Relaxed structures from a DFT study of Hf on Al's site paired with one Al vacancy in Al3Hf (I4/mmm)

They can include metastable forms and reference structures, such as a clean host or a free molecule. Learned potentials proposed many of the starting structures, and made any amorphous part.

A periodic cell (Al79Hf28), relaxed in r2SCAN:
107
Lattice="-11.7659 0 0 0 11.7659 0 5.883 -5.883 -13.2842" pbc="T T T"
Hf -1.961 -5.867 -13.256
Al -3.926 -3.922 -13.26
Al 0.004 -3.922 -13.26
Hf -5.876 -1.96 -13.279
Hf -1.961 -1.964 -13.281
Hf 1.954 -1.96 -13.278
Al 3.922 3.924 -13.258
Al -5.884 -3.921 -11.058
Al 1.962 -3.921 -11.058
Al -3.923 -1.964 -11.064
Al 0.001 -1.964 -11.064
Al 3.922 -1.963 -11.073
Al -5.885 0 -11.086
Al -1.961 0.002 -11.081
Al 1.962 0 -11.086
Al -3.921 1.962 -11.084
Al -0.001 1.962 -11.084
Al 3.922 1.962 -11.095
Al -5.882 3.919 -11.078
Al -1.961 3.92 -11.069
Al 1.96 3.919 -11.077
Al -3.921 5.883 -11.055
Al -0.002 5.883 -11.055
Al 3.922 5.885 -11.06
Al -1.961 -3.921 -11.047
Al -1.961 -1.959 -8.884
Hf -3.92 -0.005 -8.855
Hf -0.003 -0.005 -8.855
Hf 3.922 0.016 -8.886
Al -5.879 1.961 -8.882
Al 1.957 1.961 -8.882
Hf -3.929 3.923 -8.863
Hf 0.007 3.923 -8.863
Hf 3.922 3.919 -8.861
Al -5.895 -1.955 -8.848
Al 1.973 -1.955 -8.847
Al -1.961 1.969 -8.848
Al -5.884 5.884 -8.83
Al -1.961 5.875 -8.83
Al 1.962 5.884 -8.83
Hf -7.844 7.839 -8.842
Hf -3.921 7.848 -8.812
Hf -0.002 7.848 -8.812
Al -7.844 -1.945 -6.669
Al -3.99 -1.901 -6.688
Al 0.068 -1.902 -6.687
Al -5.903 0.032 -6.666
Al 1.981 0.032 -6.666
Al -1.961 0.061 -6.671
Al -3.931 1.95 -6.654
Al 0.009 1.95 -6.654
Al -1.961 3.88 -6.665
Al -1.961 7.823 -6.692
Al -7.844 1.965 -6.648
Al -5.884 3.903 -6.642
Al 1.962 3.903 -6.642
Al -7.844 5.873 -6.634
Al -3.929 5.852 -6.608
Al 0.006 5.852 -6.609
Al -5.896 7.852 -6.603
Al 1.974 7.851 -6.603
Hf -9.725 -1.88 -4.429
Hf -5.963 -1.88 -4.429
Al -3.709 -0.24 -4.429
Al -0.214 -0.241 -4.428
Al -7.844 0.054 -4.429
Hf -5.831 1.892 -4.429
Hf -1.961 1.94 -4.429
Hf 1.908 1.892 -4.429
Al -7.844 3.884 -4.428
Al -3.939 3.865 -4.428
Al 0.017 3.865 -4.43
Hf -1.961 5.736 -4.429
Hf -5.88 5.86 -4.429
Hf 1.957 5.861 -4.429
Al -7.844 7.833 -4.43
Hf -3.706 8.057 -4.43
Hf -0.216 8.057 -4.428
Al -9.792 7.851 -2.255
Al -5.896 7.851 -2.255
Al -9.785 0.032 -2.191
Al -5.903 0.032 -2.191
Al -1.961 0.061 -2.186
Al -7.844 1.965 -2.21
Al -3.931 1.95 -2.204
Al 0.009 1.951 -2.204
Al -9.805 3.904 -2.216
Al -5.884 3.903 -2.216
Al -1.961 3.88 -2.193
Al -7.844 5.873 -2.224
Al -3.929 5.852 -2.249
Al 0.006 5.852 -2.249
Al -1.962 7.823 -2.165
Al -7.844 9.82 -2.189
Al -3.99 9.864 -2.17
Al 0.068 9.865 -2.17
Al -1.961 1.969 -0.009
Al -9.804 5.884 -0.027
Al -5.884 5.884 -0.026
Al -1.961 5.875 -0.028
Hf -7.844 7.839 -0.015
Hf -3.921 7.848 -0.046
Hf -0.002 7.848 -0.046
Al -9.793 9.811 -0.011
Al -5.896 9.811 -0.009
Hf -3.92 11.761 -0.003
Hf -0.003 11.761 -0.002

A periodic cell (Al79Hf28), relaxed in r2SCAN:
107
Lattice="-11.7659 0 0 0 11.7659 0 5.883 -5.883 -13.2842" pbc="T T T"
Hf -1.973 -5.873 -13.276
Al -0.001 -3.921 -13.272
Hf -5.873 -1.973 -13.276
Hf 1.95 -1.949 -13.276
Al -3.922 -0.001 -13.273
Hf -1.949 1.951 -13.276
Al 3.922 3.922 -13.251
Al -5.882 -3.923 -11.071
Al -1.964 -3.922 -11.065
Al 1.964 -3.918 -11.071
Al -3.922 -1.964 -11.065
Al 0 -1.958 -11.065
Al 3.922 -1.961 -11.071
Al -5.887 -0.003 -11.071
Al -1.958 0 -11.065
Al 1.96 0 -11.071
Al -3.919 1.964 -11.071
Al 0.001 1.96 -11.071
Al 3.919 1.961 -11.077
Al -5.883 3.925 -11.077
Al -1.961 3.922 -11.071
Al 1.961 3.919 -11.077
Al -3.923 5.884 -11.071
Al -0.004 5.88 -11.071
Al 3.925 5.883 -11.077
Al -5.895 -1.953 -8.853
Al -1.961 -1.961 -8.891
Hf 3.91 0.01 -8.867
Al -5.884 1.961 -8.869
Al -1.969 1.973 -8.851
Al 1.959 1.959 -8.854
Hf -3.932 3.934 -8.866
Hf 0.01 3.91 -8.866
Hf 3.922 3.922 -8.859
Al -5.881 5.885 -8.852
Al -1.953 5.871 -8.852
Al 1.961 5.883 -8.87
Hf -7.832 7.834 -8.866
Al 1.973 -1.969 -8.85
Hf -3.92 -0.002 -8.848
Hf -0.004 -0.003 -8.819
Hf -3.918 7.847 -8.818
Hf -0.003 7.846 -8.848
Al -7.844 -1.961 -6.67
Al 0.07 -2.012 -6.699
Al -3.993 -1.911 -6.7
Al -5.906 0.025 -6.666
Al -2.011 0.07 -6.7
Al -3.947 1.984 -6.666
Al -1.961 3.922 -6.67
Al 0.025 5.86 -6.666
Al -1.91 7.773 -6.7
Al 1.984 7.818 -6.666
Al 1.97 -0.005 -6.608
Al -7.848 1.965 -6.64
Al -0.005 1.97 -6.608
Al -5.887 3.925 -6.639
Al 1.965 3.918 -6.64
Al -7.84 5.879 -6.64
Al -3.917 5.873 -6.607
Al -5.892 7.849 -6.608
Hf -5.954 -1.883 -4.429
Al -3.652 -0.271 -4.429
Hf -0.239 -0.239 -4.428
Al -7.864 0.028 -4.43
Hf -5.809 1.887 -4.429
Hf -2.039 2.031 -4.429
Hf 1.96 1.96 -4.429
Al -7.844 3.922 -4.429
Al -3.95 3.941 -4.429
Al 0.028 3.901 -4.432
Hf -1.883 5.812 -4.429
Hf -5.882 5.884 -4.429
Hf 1.887 5.956 -4.429
Al -7.824 7.815 -4.429
Hf -3.683 8.084 -4.429
Al -0.27 8.113 -4.429
Hf -9.735 9.726 -4.429
Al -9.795 -0.005 -2.251
Al -0.005 1.971 -2.251
Al -3.917 5.873 -2.251
Al -5.893 7.849 -2.251
Al -5.907 0.025 -2.192
Al -2.012 0.071 -2.158
Al -7.848 1.965 -2.218
Al -3.947 1.984 -2.192
Al -9.801 3.918 -2.219
Al -5.887 3.925 -2.218
Al -1.961 3.922 -2.188
Al -7.84 5.879 -2.218
Al 0.025 5.859 -2.192
Al -9.782 7.818 -2.192
Al -1.911 7.773 -2.159
Al -7.844 9.805 -2.189
Al 0.07 9.754 -2.158
Al -3.993 9.856 -2.158
Hf -3.92 -0.002 -0.01
Hf -0.004 -0.004 -0.04
Al -9.807 1.959 -0.006
Al -1.969 1.973 -0.005
Hf -7.844 3.922 0.001
Al -5.881 5.885 -0.005
Al -1.954 5.871 -0.006
Hf -3.919 7.848 -0.04
Hf -0.003 7.846 -0.01
Al -9.793 9.797 -0.007
Al -5.895 9.813 -0.005

A periodic cell (Al79Hf28), relaxed in r2SCAN:
107
Lattice="-11.7659 0 0 0 11.7659 0 5.883 -5.883 -13.2842" pbc="T T T"
Hf -5.878 -5.876 -13.27
Hf -1.96 -5.877 -13.272
Al -3.919 -3.922 -13.253
Al 0.003 -3.922 -13.272
Al 3.918 -3.922 -13.281
Hf -5.878 -1.968 -13.27
Hf -1.96 -1.967 -13.272
Al -5.879 -3.922 -11.052
Al 1.959 -3.922 -11.065
Al -3.919 -1.964 -11.052
Al 0.001 -1.962 -11.065
Al 3.92 -1.962 -11.071
Al -5.881 0.001 -11.076
Al -1.963 0.001 -11.07
Al 1.964 0.002 -11.09
Al -3.923 1.961 -11.076
Al 0.004 1.96 -11.089
Al 3.924 1.961 -11.096
Al -5.882 3.921 -11.076
Al -1.963 3.921 -11.07
Al 1.964 3.919 -11.09
Al -3.919 5.885 -11.051
Al 0.002 5.885 -11.065
Al 3.92 5.883 -11.071
Al -1.96 -3.922 -11.046
Hf 0.004 0.006 -8.87
Hf 3.922 0.006 -8.87
Al -5.881 1.961 -8.869
Al -1.965 1.961 -8.86
Al 1.964 1.96 -8.888
Hf -3.925 3.923 -8.85
Hf 0.005 3.915 -8.871
Hf 3.922 3.915 -8.87
Al -5.886 -1.958 -8.842
Al -1.956 -1.957 -8.819
Al 1.959 -1.96 -8.844
Hf -3.925 -0.002 -8.85
Al -5.886 5.88 -8.84
Al -1.956 5.878 -8.822
Al 1.959 5.882 -8.842
Hf -7.845 7.844 -8.849
Hf -3.918 7.844 -8.806
Hf -0.005 7.844 -8.847
Al -7.869 -1.95 -6.654
Al 0.021 -1.94 -6.658
Al -5.894 0.019 -6.652
Al -1.951 0.021 -6.651
Al 1.961 0.016 -6.657
Al -7.856 1.961 -6.655
Al -3.925 1.96 -6.65
Al 0.011 1.961 -6.66
Al -5.895 3.903 -6.652
Al -1.951 3.901 -6.652
Al 1.961 3.905 -6.657
Al -7.869 5.872 -6.653
Al 0.022 5.862 -6.659
Al -3.919 -1.925 -6.618
Al -3.92 5.847 -6.618
Al -5.923 7.844 -6.622
Al -1.901 7.844 -6.587
Al 1.942 7.844 -6.643
Hf -5.978 -1.884 -4.429
Hf -1.86 -1.904 -4.428
Al -7.883 0.03 -4.428
Al -3.924 -0.001 -4.425
Al 0.028 0.01 -4.429
Hf -5.889 1.961 -4.428
Hf -1.953 1.961 -4.428
Hf 1.95 1.961 -4.428
Al -7.883 3.892 -4.427
Al -3.923 3.922 -4.431
Al 0.028 3.912 -4.43
Hf -5.978 5.806 -4.43
Hf -1.861 5.826 -4.429
Hf 1.938 5.903 -4.428
Al -7.874 7.844 -4.432
Hf -3.912 7.845 -4.431
Hf 1.938 9.785 -4.429
Al -1.902 7.843 -2.268
Al -9.805 0.017 -2.2
Al -5.894 0.019 -2.205
Al -1.95 0.022 -2.204
Al -7.856 1.961 -2.202
Al -3.925 1.962 -2.206
Al 0.012 1.961 -2.196
Al -9.805 3.906 -2.199
Al -5.894 3.903 -2.206
Al -1.951 3.901 -2.206
Al -3.919 5.847 -2.24
Al -7.869 5.873 -2.205
Al 0.022 5.862 -2.198
Al -9.823 7.844 -2.214
Al -5.923 7.844 -2.237
Al -7.869 9.815 -2.205
Al -3.918 9.84 -2.238
Al 0.022 9.826 -2.198
Hf -3.917 7.843 -0.05
Hf -3.925 -0.002 -0.006
Hf -3.925 3.923 -0.007
Al -9.806 5.882 -0.012
Al -5.886 5.88 -0.019
Al -1.955 5.878 -0.037
Hf -7.844 7.844 -0.008
Hf -0.004 7.844 -0.01
Al -9.806 9.806 -0.016
Al -5.885 9.807 -0.015
Al -1.955 9.809 -0.038

A periodic cell (Al79Hf28), relaxed in r2SCAN:
107
Lattice="-11.7659 0 0 0 11.7659 0 5.883 -5.883 -13.2842" pbc="T T T"
Al -3.921 -3.92 -13.27
Al 3.918 -3.919 -13.283
Hf -5.881 -1.967 -13.273
Hf -1.961 -1.96 -13.28
Al -3.92 3.918 -13.283
Hf -5.874 5.892 -13.26
Hf -1.968 5.886 -13.273
Al -5.879 -3.921 -11.054
Al -1.965 -3.92 -11.057
Al 1.962 -3.92 -11.071
Al -3.92 -1.964 -11.057
Al 0.001 -1.96 -11.074
Al 3.92 -1.963 -11.071
Al -5.883 0.001 -11.071
Al -1.961 0.002 -11.074
Al 1.961 0.004 -11.088
Al -3.921 1.963 -11.071
Al 0.004 1.962 -11.088
Al 3.918 1.963 -11.085
Al -5.882 3.923 -11.069
Al -1.963 3.92 -11.071
Al 1.963 3.919 -11.085
Al -3.922 5.887 -11.054
Al 0 5.884 -11.071
Al 3.922 5.884 -11.069
Al -1.954 -1.954 -8.854
Al 1.963 -1.965 -8.859
Hf -3.924 -0.003 -8.854
Hf 0.009 0.01 -8.882
Hf 3.915 0.003 -8.869
Al -5.883 1.962 -8.856
Al -1.965 1.964 -8.86
Al 1.962 1.963 -8.873
Hf -3.927 3.93 -8.85
Hf 0.002 3.916 -8.869
Hf 3.922 3.923 -8.862
Al 1.962 5.883 -8.856
Hf -7.837 7.84 -8.85
Hf -0.004 7.843 -8.854
Al -5.888 -1.959 -8.843
Al -5.883 5.883 -8.842
Al -1.96 5.879 -8.842
Hf -3.921 7.846 -8.81
Al -7.873 -1.954 -6.654
Al 0.04 -1.948 -6.695
Al -5.902 0.015 -6.659
Al -1.948 0.04 -6.695
Al 1.947 0.009 -6.656
Al 0.008 1.948 -6.656
Al -7.859 1.958 -6.65
Al -3.933 1.96 -6.655
Al -1.955 3.893 -6.654
Al 1.958 3.908 -6.65
Al 0.015 5.864 -6.659
Al 1.96 7.833 -6.655
Al -3.912 -1.909 -6.629
Al -5.893 3.906 -6.645
Al -7.86 5.874 -6.645
Al -3.912 5.857 -6.61
Al -5.909 7.854 -6.61
Al -1.909 7.854 -6.629
Hf 1.912 -1.951 -4.429
Hf -5.983 -1.877 -4.429
Hf -1.745 -1.744 -4.429
Al -7.916 0.018 -4.429
Al -3.919 -0.016 -4.429
Hf -5.893 1.939 -4.429
Hf -1.951 1.912 -4.429
Hf 1.92 1.92 -4.429
Al -7.874 3.892 -4.428
Al -3.923 3.902 -4.428
Al 0.017 3.85 -4.429
Hf -5.936 5.83 -4.429
Hf -1.877 5.784 -4.429
Hf 1.939 5.874 -4.429
Al -7.864 7.843 -4.429
Al -0.016 7.847 -4.428
Hf -3.855 7.912 -4.43
Al -9.819 0.008 -2.202
Al -5.902 0.015 -2.199
Al -1.948 0.04 -2.163
Al 0.008 1.947 -2.202
Al -7.859 1.958 -2.208
Al -3.933 1.96 -2.203
Al -9.809 3.908 -2.208
Al -5.893 3.906 -2.213
Al -1.955 3.893 -2.205
Al -7.86 5.874 -2.213
Al -3.912 5.857 -2.248
Al 0.015 5.864 -2.199
Al -9.806 7.833 -2.203
Al -5.91 7.854 -2.248
Al -1.91 7.854 -2.229
Al -7.873 9.812 -2.205
Al 0.04 9.818 -2.164
Al -3.912 9.857 -2.229
Al -5.883 1.962 -0.001
Hf -3.927 3.929 -0.008
Al -9.804 5.883 -0.001
Al -5.883 5.883 -0.015
Al -1.96 5.879 -0.015
Hf -7.837 7.839 -0.008
Hf -3.921 7.846 -0.048
Hf -0.004 7.843 -0.004
Al -5.888 9.807 -0.015
Al -1.954 9.812 -0.004
Hf -3.924 11.763 -0.004

A periodic cell (Al79Hf28), relaxed in r2SCAN:
107
Lattice="-11.7659 0 0 0 11.7659 0 5.883 -5.883 -13.2842" pbc="T T T"
Al 0.002 -3.951 -13.282
Al -3.922 -3.923 -13.255
Al 3.917 -3.927 -13.279
Hf -5.882 -1.964 -13.273
Hf -1.953 -1.967 -13.273
Al -3.919 0.004 -13.28
Al -3.894 3.919 -13.283
Hf -5.878 5.873 -13.273
Hf -1.95 5.87 -13.274
Al -5.882 -3.922 -11.056
Al -1.963 -3.923 -11.056
Al 1.959 -3.923 -11.073
Al -3.923 -1.964 -11.056
Al 0 -1.964 -11.065
Al 3.92 -1.963 -11.073
Al -5.883 0 -11.073
Al -1.96 0.001 -11.072
Al 1.958 0 -11.089
Al -3.923 1.961 -11.073
Al 0.001 1.969 -11.093
Al 3.921 1.963 -11.089
Al -5.882 3.92 -11.065
Al -1.956 3.92 -11.076
Al 1.951 3.919 -11.093
Al -3.922 5.883 -11.056
Al 0.001 5.876 -11.076
Al 3.919 5.88 -11.072
Al 1.961 -1.964 -8.863
Hf 0.003 0.004 -8.868
Hf 3.92 0 -8.869
Al -5.882 1.96 -8.864
Al -1.963 1.96 -8.88
Al 1.96 1.961 -8.911
Hf -3.921 3.925 -8.851
Hf 0.002 3.919 -8.867
Hf 3.916 3.917 -8.868
Al -1.96 5.88 -8.865
Al 1.961 5.884 -8.88
Hf -0.005 7.841 -8.851
Al -5.887 -1.958 -8.833
Al -1.959 -1.959 -8.848
Hf -3.925 -0.008 -8.85
Al -5.886 5.88 -8.849
Hf -7.838 7.846 -8.85
Hf -3.927 7.847 -8.812
Al 0.021 -1.951 -6.654
Al -1.952 0.02 -6.653
Al 1.961 0.013 -6.656
Al -7.859 1.96 -6.656
Al -3.922 1.958 -6.651
Al 0.013 1.961 -6.661
Al -5.894 3.899 -6.654
Al -1.951 3.901 -6.659
Al 1.96 3.908 -6.661
Al -7.866 5.872 -6.654
Al 0.019 5.871 -6.659
Al 1.962 7.842 -6.652
Al -7.865 -1.95 -6.649
Al -3.924 -1.922 -6.615
Al -5.896 0.02 -6.649
Al -3.922 5.846 -6.62
Al -5.923 7.845 -6.616
Al -1.925 7.843 -6.62
Hf 1.962 -1.961 -4.428
Hf -5.97 -1.876 -4.431
Hf -1.88 -1.879 -4.426
Al -7.877 0.032 -4.409
Al -3.923 0.002 -4.4
Al 0.03 0.03 -4.423
Hf -5.885 1.958 -4.428
Hf -1.958 1.963 -4.429
Hf 1.957 1.964 -4.43
Al -7.876 3.891 -4.424
Al -3.922 3.918 -4.422
Al 0.029 3.891 -4.438
Hf -5.967 5.8 -4.426
Hf -1.876 5.797 -4.429
Hf 1.958 5.878 -4.429
Al -7.847 7.843 -4.402
Hf -3.925 7.845 -4.425
Al 0.002 7.842 -4.421
Al -9.806 0.011 -2.199
Al -5.896 0.013 -2.2
Al -1.951 0.018 -2.199
Al -7.856 1.96 -2.199
Al -3.924 1.959 -2.201
Al 0.011 1.961 -2.199
Al -9.807 3.909 -2.199
Al -5.894 3.9 -2.208
Al -1.951 3.9 -2.201
Al -3.924 5.849 -2.235
Al -7.863 5.871 -2.199
Al 0.021 5.872 -2.201
Al -9.805 7.844 -2.201
Al -1.929 7.845 -2.235
Al -5.917 7.856 -2.229
Al -7.859 9.816 -2.2
Al -3.936 9.837 -2.229
Al 0.02 9.814 -2.208
Hf -3.935 3.924 -0.006
Al -5.886 5.904 -0.01
Al -1.963 5.884 -0.014
Hf -7.821 7.861 -0.007
Hf -3.941 7.861 -0.048
Hf -0.004 7.856 -0.006
Al -1.984 9.806 -0.011
Hf -3.94 11.742 -0.007

A periodic cell (Al79Hf28), relaxed in r2SCAN:
107
Lattice="-11.7659 0 0 0 11.7659 0 5.883 -5.883 -13.2842" pbc="T T T"
Al 3.924 0 -13.268
Hf -5.879 1.957 -13.275
Hf 1.955 1.957 -13.263
Al -0.002 3.923 -13.258
Al 3.923 3.92 -13.271
Hf 1.957 5.883 -13.278
Al -1.956 -3.967 -11.126
Al -5.918 -3.938 -11.103
Al 1.959 -3.929 -11.062
Al -3.962 -1.954 -11.129
Al 0.011 -1.976 -11.093
Al 3.922 -1.962 -11.063
Al -5.882 -0.001 -11.064
Al -1.976 0.015 -11.093
Al 1.956 -0.004 -11.058
Al -3.927 1.958 -11.069
Al -0.001 1.951 -11.057
Al 3.913 1.955 -11.062
Al -5.895 3.912 -11.067
Al -1.955 3.92 -11.062
Al 1.949 3.917 -11.061
Al -3.922 5.844 -11.097
Al -0.011 5.884 -11.057
Al 3.909 5.869 -11.067
Al -2.004 -1.992 -9.17
Hf -3.986 -3.973 -8.99
Hf -7.836 -3.925 -8.863
Hf -0.018 -0.031 -8.852
Hf 3.921 -0.005 -8.852
Al -5.881 1.948 -8.857
Hf -3.917 3.906 -8.868
Hf 3.896 3.907 -8.854
Al -5.914 5.84 -8.856
Hf -0.029 -3.895 -8.846
Al -5.874 -1.973 -8.768
Al 1.965 -1.966 -8.83
Hf -3.916 -0.034 -8.846
Al -1.964 1.938 -8.832
Al 1.94 1.946 -8.829
Hf -0.018 3.926 -8.847
Al 1.942 5.894 -8.843
Al -1.986 5.921 -8.711
Al -3.911 1.932 -6.653
Al -5.872 3.918 -6.657
Al -7.816 5.903 -6.652
Al -3.912 5.869 -6.68
Al 1.977 7.843 -6.652
Al -5.775 7.887 -6.674
Al -7.814 -1.973 -6.633
Al 0.015 -1.97 -6.605
Al -2.004 -0.107 -6.611
Al -5.873 -0.01 -6.643
Al 1.966 -0.011 -6.63
Al -0.02 1.933 -6.634
Al -7.839 1.956 -6.643
Al -1.961 3.906 -6.634
Al 1.936 3.947 -6.643
Al -0.084 5.968 -6.643
Hf -2.614 8.499 -6.645
Al -0.038 7.87 -4.576
Al -3.91 -0.009 -4.518
Al -7.829 3.943 -4.457
Al -3.917 3.918 -4.456
Al -7.821 7.847 -4.453
Hf -5.849 -1.967 -4.44
Al -7.831 -0.002 -4.43
Al 0.043 0.03 -4.429
Hf -9.79 1.987 -4.432
Hf -5.878 1.962 -4.434
Hf -1.958 1.953 -4.423
Al -0.011 3.941 -4.443
Hf -5.853 5.9 -4.434
Hf -1.988 5.912 -4.44
Hf 1.957 5.901 -4.439
Hf -9.788 9.8 -4.418
Hf -1.911 -1.898 -4.297
Al -3.891 7.886 -4.121
Al -9.795 0.012 -2.219
Al -5.883 -0.002 -2.223
Al -1.945 0.035 -2.183
Al -7.838 1.97 -2.224
Al -3.921 1.96 -2.224
Al 0.014 1.974 -2.22
Al -9.8 3.934 -2.225
Al -5.879 3.927 -2.228
Al -1.954 3.924 -2.224
Al -7.834 5.883 -2.229
Al -3.907 5.872 -2.194
Al -0.001 5.894 -2.229
Al -9.803 7.838 -2.224
Al -1.917 7.839 -2.161
Al -5.897 7.858 -2.194
Al -7.841 9.809 -2.217
Al -3.929 9.844 -2.159
Al 0.039 9.804 -2.189
Hf -7.841 -0.004 -0.011
Hf 0.001 -0.001 -0.001
Al -9.803 1.96 -0.016
Al -5.883 1.959 -0.019
Al -1.964 1.964 -0.001
Hf -7.84 3.927 -0.024
Hf -3.924 3.924 -0.001
Hf -0.001 3.926 -0.008
Al -9.806 5.885 -0.029
Al -5.882 5.882 -0.001
Hf -7.839 7.839 -0.001
Al -9.8 9.8 -0.001

A periodic cell (Al79Hf28), relaxed in r2SCAN:
107
Lattice="-11.7659 0 0 0 11.7659 0 5.883 -5.883 -13.2842" pbc="T T T"
Hf -5.88 -5.881 -13.278
Hf -1.967 -5.878 -13.273
Al 0.002 -3.924 -13.277
Al 3.92 -3.922 -13.277
Hf -5.881 -1.965 -13.271
Hf -1.96 -1.964 -13.264
Al -3.922 0.001 -13.28
Al -3.922 -3.92 -13.248
Al -5.885 -3.926 -11.058
Al 1.952 -3.918 -11.055
Al -0.003 -1.962 -11.057
Al 3.913 -1.962 -11.063
Al -5.886 0.007 -11.076
Al -1.96 -0.004 -11.056
Al 1.951 -0.001 -11.072
Al -3.925 1.963 -11.074
Al -0.002 1.964 -11.086
Al 3.918 1.963 -11.09
Al -5.885 3.921 -11.074
Al -1.965 3.921 -11.072
Al 1.96 3.92 -11.087
Al -3.925 5.883 -11.057
Al -0.001 5.879 -11.071
Al 3.918 5.882 -11.072
Al -1.96 -3.917 -11.038
Al -3.921 -1.962 -11.046
Al -5.893 -1.957 -8.857
Hf -3.936 -0.001 -8.854
Hf 3.918 0.005 -8.868
Al -5.887 1.964 -8.86
Al -1.968 1.962 -8.87
Al 1.955 1.957 -8.887
Hf -3.929 3.928 -8.854
Hf 0.002 3.92 -8.869
Hf 3.916 3.918 -8.871
Al -1.962 5.883 -8.852
Al 1.957 5.889 -8.859
Al 1.962 -1.961 -8.759
Hf -0.006 -0.01 -8.831
Al -5.892 5.88 -8.842
Hf -7.84 7.844 -8.85
Hf -3.934 7.844 -8.815
Hf -0.011 7.857 -8.817
Al -1.968 -1.957 -8.713
Al -5.9 0.022 -6.652
Al -1.977 0.073 -6.664
Al -7.862 1.959 -6.655
Al -3.933 1.968 -6.655
Al 0.016 1.963 -6.662
Al -5.899 3.905 -6.653
Al -1.956 3.901 -6.661
Al 1.965 3.912 -6.659
Al -7.868 5.876 -6.652
Al 0.02 5.876 -6.658
Al -7.88 -1.951 -6.642
Al -3.926 -1.92 -6.623
Al 1.96 0.015 -6.648
Al -3.923 5.85 -6.618
Al -5.923 7.844 -6.615
Al -1.937 7.808 -6.631
Al 1.962 7.834 -6.646
Hf 1.94 -1.961 -4.453
Hf -1.822 -1.877 -4.498
Al 0.044 0.059 -4.517
Al 0.012 7.818 -4.515
Hf -5.974 -1.879 -4.43
Al -7.882 0.03 -4.431
Al -3.91 -0.012 -4.434
Hf -9.794 1.978 -4.425
Hf -5.882 1.956 -4.426
Hf -1.967 1.969 -4.428
Al -7.863 3.896 -4.429
Al -3.928 3.917 -4.426
Al 0.03 3.888 -4.42
Hf -5.957 5.807 -4.425
Hf -1.884 5.785 -4.425
Hf -9.801 5.867 -4.425
Al -7.855 7.842 -4.426
Hf -3.9 7.865 -4.431
Al -1.912 7.853 -2.255
Al -9.809 0.011 -2.214
Al -5.893 0.018 -2.206
Al -1.939 0.015 -2.223
Al -7.852 1.962 -2.198
Al -3.924 1.957 -2.203
Al 0.014 1.96 -2.206
Al -9.798 3.909 -2.193
Al -5.891 3.903 -2.201
Al -1.957 3.901 -2.197
Al -7.858 5.873 -2.2
Al -3.923 5.852 -2.236
Al 0.02 5.868 -2.207
Al -9.809 7.846 -2.217
Al -5.915 7.847 -2.241
Al -7.865 9.815 -2.204
Al -3.915 9.843 -2.245
Al 0.021 9.817 -2.214
Hf -3.919 -0.004 -0.01
Hf -3.926 3.925 0.001
Al -5.886 5.882 -0.009
Al -1.959 5.88 -0.012
Hf -7.842 7.844 -0.008
Hf -3.92 7.845 -0.047
Hf -0.004 7.847 -0.014
Al -9.805 9.804 0
Al -5.886 9.808 -0.015
Al -1.957 9.809 -0.019

A periodic cell (Al79Hf28), relaxed in r2SCAN:
107
Lattice="-11.7659 0 0 0 11.7659 0 5.883 -5.883 -13.2842" pbc="T T T"
Al -3.922 0.001 -13.276
Hf -5.878 1.958 -13.274
Hf 1.956 1.963 -13.274
Al -5.884 -3.922 -11.068
Al -1.961 -3.924 -11.099
Al 1.96 -3.924 -11.073
Al -3.913 -1.95 -11.072
Al -0.01 -1.955 -11.075
Al 3.92 -1.961 -11.07
Al -5.888 0.002 -11.068
Al -1.961 0.012 -11.08
Al 1.963 0 -11.073
Al -3.929 1.96 -11.075
Al 0.005 1.962 -11.079
Al 3.921 1.963 -11.075
Al -5.888 3.923 -11.071
Al -1.96 3.913 -11.082
Al 1.963 3.926 -11.076
Al -3.911 5.875 -11.072
Al -0.012 5.876 -11.076
Al 3.92 5.882 -11.073
Hf -3.951 -3.921 -8.879
Hf 0.02 -3.922 -8.87
Al -1.964 -1.955 -8.897
Hf -3.928 0.02 -8.873
Hf 0.004 0.018 -8.871
Hf 3.92 0.01 -8.86
Al -1.959 1.961 -8.858
Al 1.964 1.965 -8.86
Hf -3.925 3.902 -8.869
Hf 0.004 3.911 -8.869
Hf 3.918 3.919 -8.857
Al -1.964 5.884 -8.87
Al 1.968 5.868 -8.854
Al -5.897 -1.939 -8.839
Al 1.972 -1.944 -8.849
Al -5.89 1.962 -8.843
Al -5.894 5.863 -8.844
Hf -7.844 7.841 -8.847
Al -3.99 -1.882 -6.652
Al -1.956 -0.016 -6.666
Al 1.976 0.012 -6.65
Al -1.962 3.928 -6.658
Al -3.964 5.833 -6.652
Al -7.844 -1.957 -6.645
Al 0.059 -1.904 -6.643
Al -5.892 0.01 -6.64
Al -3.924 1.946 -6.64
Al -7.846 1.964 -6.642
Al 0.007 1.96 -6.645
Al -5.888 3.913 -6.64
Al 1.968 3.919 -6.642
Al 0.035 5.844 -6.641
Al -7.842 5.88 -6.64
Al -5.859 7.844 -6.624
Al 1.95 7.844 -6.625
Hf -1.979 7.881 -6.629
Hf -9.781 -1.944 -4.418
Hf -5.893 -1.947 -4.418
Hf -1.987 -1.901 -4.408
Al -7.817 0.005 -4.425
Al -0.001 0.01 -4.443
Hf -5.87 1.937 -4.43
Hf -1.973 1.939 -4.441
Hf -9.796 1.951 -4.431
Al -7.84 3.917 -4.426
Al -3.936 3.88 -4.437
Al 0.013 3.91 -4.44
Hf -9.795 5.882 -4.419
Hf -5.884 5.879 -4.419
Hf -1.973 5.859 -4.409
Al -7.843 7.841 -4.413
Al -3.923 7.872 -4.356
Al -0.009 7.857 -4.393
Al -9.807 0.003 -2.212
Al -5.877 0 -2.223
Al -1.963 0.002 -2.215
Al -3.919 1.948 -2.227
Al -7.844 1.96 -2.217
Al 0.003 1.961 -2.219
Al -9.807 3.92 -2.218
Al -5.881 3.917 -2.22
Al -1.962 3.919 -2.223
Al -7.846 5.876 -2.212
Al -3.929 5.89 -2.205
Al 0.006 5.894 -2.216
Al -9.797 7.844 -2.207
Al -5.897 7.841 -2.201
Al -1.962 7.848 -2.187
Al -7.845 9.811 -2.208
Al -3.933 9.804 -2.212
Al 0.006 9.799 -2.214
Hf -7.844 -0.002 -0.012
Hf -3.923 0 -0.001
Hf -0.001 0.002 0.001
Al -9.805 1.963 -0.01
Al -5.884 1.96 -0.029
Al -1.961 1.961 -0.019
Hf -7.847 3.927 -0.014
Hf -3.923 3.918 -0.003
Hf 0.002 3.925 -0.001
Al -5.885 5.883 -0.006
Al -1.962 5.883 -0.002
Hf -7.848 7.84 -0.001
Al -9.804 9.803 -0.002
Al -5.886 9.804 -0.019
Al -1.961 9.805 -0.01
